Relaxed point defects in Sr2OSe (Pmmn)

Each is one defect in a periodic cell, named by the atoms that it adds and removes. Nearby atoms may have rearranged, and its site needn't be the most stable one. Unless it was free, the lattice is the bulk crystal's, which may come from another functional.

Sr in place of one Se atom (O12Se11Sr25, charge +1, atomic moments summing to 0.3 μB), relaxed in r2SCAN:
48
Lattice="0 9.869 0 0 4.9345 -9.4425 -12.7027 0 0" pbc="T T T"
Sr -11.647 11.341 -8.05
Sr -11.647 6.04 -7.937
Sr -7.315 6.171 -7.902
Sr -3.275 6.172 -7.904
Sr -7.423 11.012 -7.894
Sr -3.163 11.021 -7.896
Se -9.471 8.538 -7.795
Se -1.118 8.535 -7.793
Se -5.296 13.458 -7.806
Se -5.294 8.649 -7.747
Se -9.465 13.66 -7.625
Se -1.123 13.662 -7.629
Sr -11.648 8.69 -5.681
O -11.648 11.118 -5.578
O -7.273 6.123 -5.536
O -3.316 6.124 -5.538
O -7.423 11.002 -5.491
O -3.167 11.007 -5.492
O -11.641 6.241 -5.342
Sr -7.341 3.592 -5.24
Sr -3.248 3.595 -5.243
Sr -7.392 8.585 -5.154
Sr -3.196 8.588 -5.156
Sr -11.644 3.692 -5.054
Sr -9.346 6.026 -4.41
Sr -1.242 6.033 -4.419
Sr -9.566 11.023 -4.202
Sr -1.023 11.028 -4.201
Sr -5.295 11.05 -4.161
Sr -5.294 6.112 -4.132
O -9.432 3.6 -3.927
O -5.291 3.65 -3.869
O -1.156 3.611 -3.924
O -5.294 8.602 -3.868
O -9.673 8.48 -3.771
O -0.905 8.485 -3.781
Sr -11.644 7.488 -2.792
Se -11.65 1.124 -1.654
Se -7.34 1.275 -1.628
Se -3.258 1.256 -1.625
Se -7.469 6.178 -1.639
Se -3.135 6.203 -1.643
Sr -9.556 3.662 -1.535
Sr -5.289 3.71 -1.48
Sr -1.032 3.683 -1.535
Sr -5.3 8.583 -1.478
Sr -9.174 8.81 -1.267
Sr -1.397 8.815 -1.267

Sr in place of one Se atom (O12Se11Sr25, charge -1, atomic moments summing to 0.3 μB), relaxed in r2SCAN:
48
Lattice="0 9.869 0 0 4.9345 -9.4425 -12.7027 0 0" pbc="T T T"
Sr -7.246 6.136 -7.974
Sr -11.686 10.992 -7.986
Sr -7.568 11.149 -7.976
Sr -3.126 11.121 -7.974
Sr -11.718 6.197 -7.912
Sr -3.23 6.153 -7.942
Se -5.306 8.727 -7.839
Se -5.307 13.486 -7.814
Se -1.104 8.519 -7.687
Se -1.094 13.653 -7.737
Se -9.505 8.365 -7.573
Se -9.506 13.807 -7.625
O -7.133 6.17 -5.626
O -3.293 6.167 -5.557
O -11.663 11.091 -5.485
O -3.164 11.128 -5.535
O -7.453 11.151 -5.519
Sr -11.715 3.685 -5.281
Sr -3.189 3.699 -5.256
Sr -7.308 8.712 -5.269
Sr -3.222 8.677 -5.295
Sr -7.382 3.705 -5.157
O -11.717 6.155 -5.129
Sr -11.71 8.645 -5.059
Sr -9.306 6.269 -4.797
Sr -1.311 6.214 -4.207
Sr -9.569 11.127 -4.189
Sr -5.264 11.121 -4.204
Sr -5.265 6.185 -4.141
Sr -1.093 11.126 -4.142
O -5.274 3.692 -3.921
O -1.061 3.76 -3.851
O -9.446 8.628 -3.941
O -5.278 8.672 -3.919
O -1.193 8.68 -3.895
O -9.664 3.902 -3.779
Sr -11.18 5.737 -2.459
Se -7.531 6.123 -1.759
Se -7.351 1.219 -1.688
Se -11.626 1.192 -1.63
Se -3.244 1.222 -1.63
Se -3.314 6.175 -1.637
Sr -5.276 3.747 -1.511
Sr -5.292 8.6 -1.511
Sr -9.459 8.711 -1.487
Sr -1.071 8.659 -1.471
Sr -1.178 3.617 -1.402
Sr -9.343 3.438 -1.312

One Se vacancy (O24Se23Sr48, charge +2), relaxed in r2SCAN:
95
Lattice="0 9.869 -9.4425 0 9.869 9.4425 12.7027 0 -9.4425" pbc="T T T"
O 9.494 11.103 -14.946
Sr 9.511 8.626 -14.653
Sr 11.547 11.103 -13.69
Sr 11.648 6.16 -13.64
Sr 7.395 11.103 -13.627
O 7.422 8.639 -13.322
O 11.666 8.662 -13.27
O 11.666 13.545 -13.271
Se 9.489 6.116 -11.059
Se 5.326 11.103 -11.056
Se 9.699 11.1 -11.047
Sr 11.649 3.689 -10.915
Sr 11.467 8.417 -10.909
Sr 7.395 8.649 -10.922
Sr 7.397 13.559 -10.923
Sr 11.467 13.787 -10.909
Sr 9.505 1.232 -7.904
Sr 5.311 6.184 -7.884
Sr 9.506 6.153 -7.883
Sr 5.312 11.104 -7.904
Sr 9.54 11.102 -7.885
Sr 9.506 16.053 -7.883
Se 7.391 3.703 -7.765
Se 7.427 8.635 -7.766
Se 11.681 8.668 -7.794
Sr 1.058 11.104 -7.843
Se 11.679 13.536 -7.793
Se 7.427 13.575 -7.767
Se 11.642 3.695 -7.73
Se 3.175 8.645 -7.733
Se 3.175 13.567 -7.728
Se 11.644 18.51 -7.728
O 1.059 6.159 -5.487
O 5.287 6.168 -5.489
O 9.532 6.17 -5.489
O 5.326 11.103 -5.503
O 9.54 11.103 -5.482
O 5.287 16.038 -5.488
O 9.532 16.037 -5.488
O 1.059 11.104 -5.372
Sr 5.298 3.697 -5.201
Sr 9.512 3.712 -5.211
Sr 1.059 8.627 -5.186
Sr 5.307 8.626 -5.213
Sr 9.521 8.639 -5.2
Sr 1.058 13.58 -5.188
Sr 5.309 13.58 -5.212
Sr 9.521 13.566 -5.202
Sr 3.172 6.159 -4.196
Sr 7.409 6.168 -4.175
Sr 11.648 6.177 -4.199
Sr 3.273 11.103 -4.247
Sr 7.425 11.102 -4.185
Sr 3.172 16.046 -4.197
Sr 7.41 16.037 -4.173
Sr 11.629 11.103 -4.136
O 3.179 3.708 -3.88
O 7.422 3.698 -3.88
O 7.397 8.638 -3.88
O 11.64 8.629 -3.88
O 7.398 13.565 -3.879
O 11.639 13.577 -3.88
O 3.155 8.661 -3.829
O 3.155 13.545 -3.831
Se 1.056 1.234 -1.578
Se 5.326 6.115 -1.616
Se 1.056 6.18 -1.607
Se 9.491 6.22 -1.619
Se 5.121 11.104 -1.604
Se 9.491 11.101 -1.614
Se 1.057 16.023 -1.609
Se 5.326 16.088 -1.615
Sr 3.17 3.69 -1.471
Sr 3.352 8.418 -1.467
Sr 7.422 8.646 -1.481
Sr 11.649 8.646 -1.472
Sr 7.422 13.556 -1.48
Sr 3.352 13.787 -1.468
Sr 3.17 18.516 -1.472
Sr 1.056 6.17 1.556
Sr 5.312 6.153 1.559
Se 3.138 8.671 1.65
Sr 5.277 11.104 1.558
Sr 1.059 16.036 1.556
Se 7.389 8.632 1.676
Sr 1.056 11.104 1.704
Se 3.135 13.536 1.651
O 1.059 6.18 3.955
O 1.058 11.104 3.997
O 5.279 11.103 3.961
Sr 5.299 8.639 4.241
Sr 1.058 8.632 4.279
Sr 1.058 13.575 4.279
Sr 3.19 11.103 5.308
O 3.181 8.629 5.562
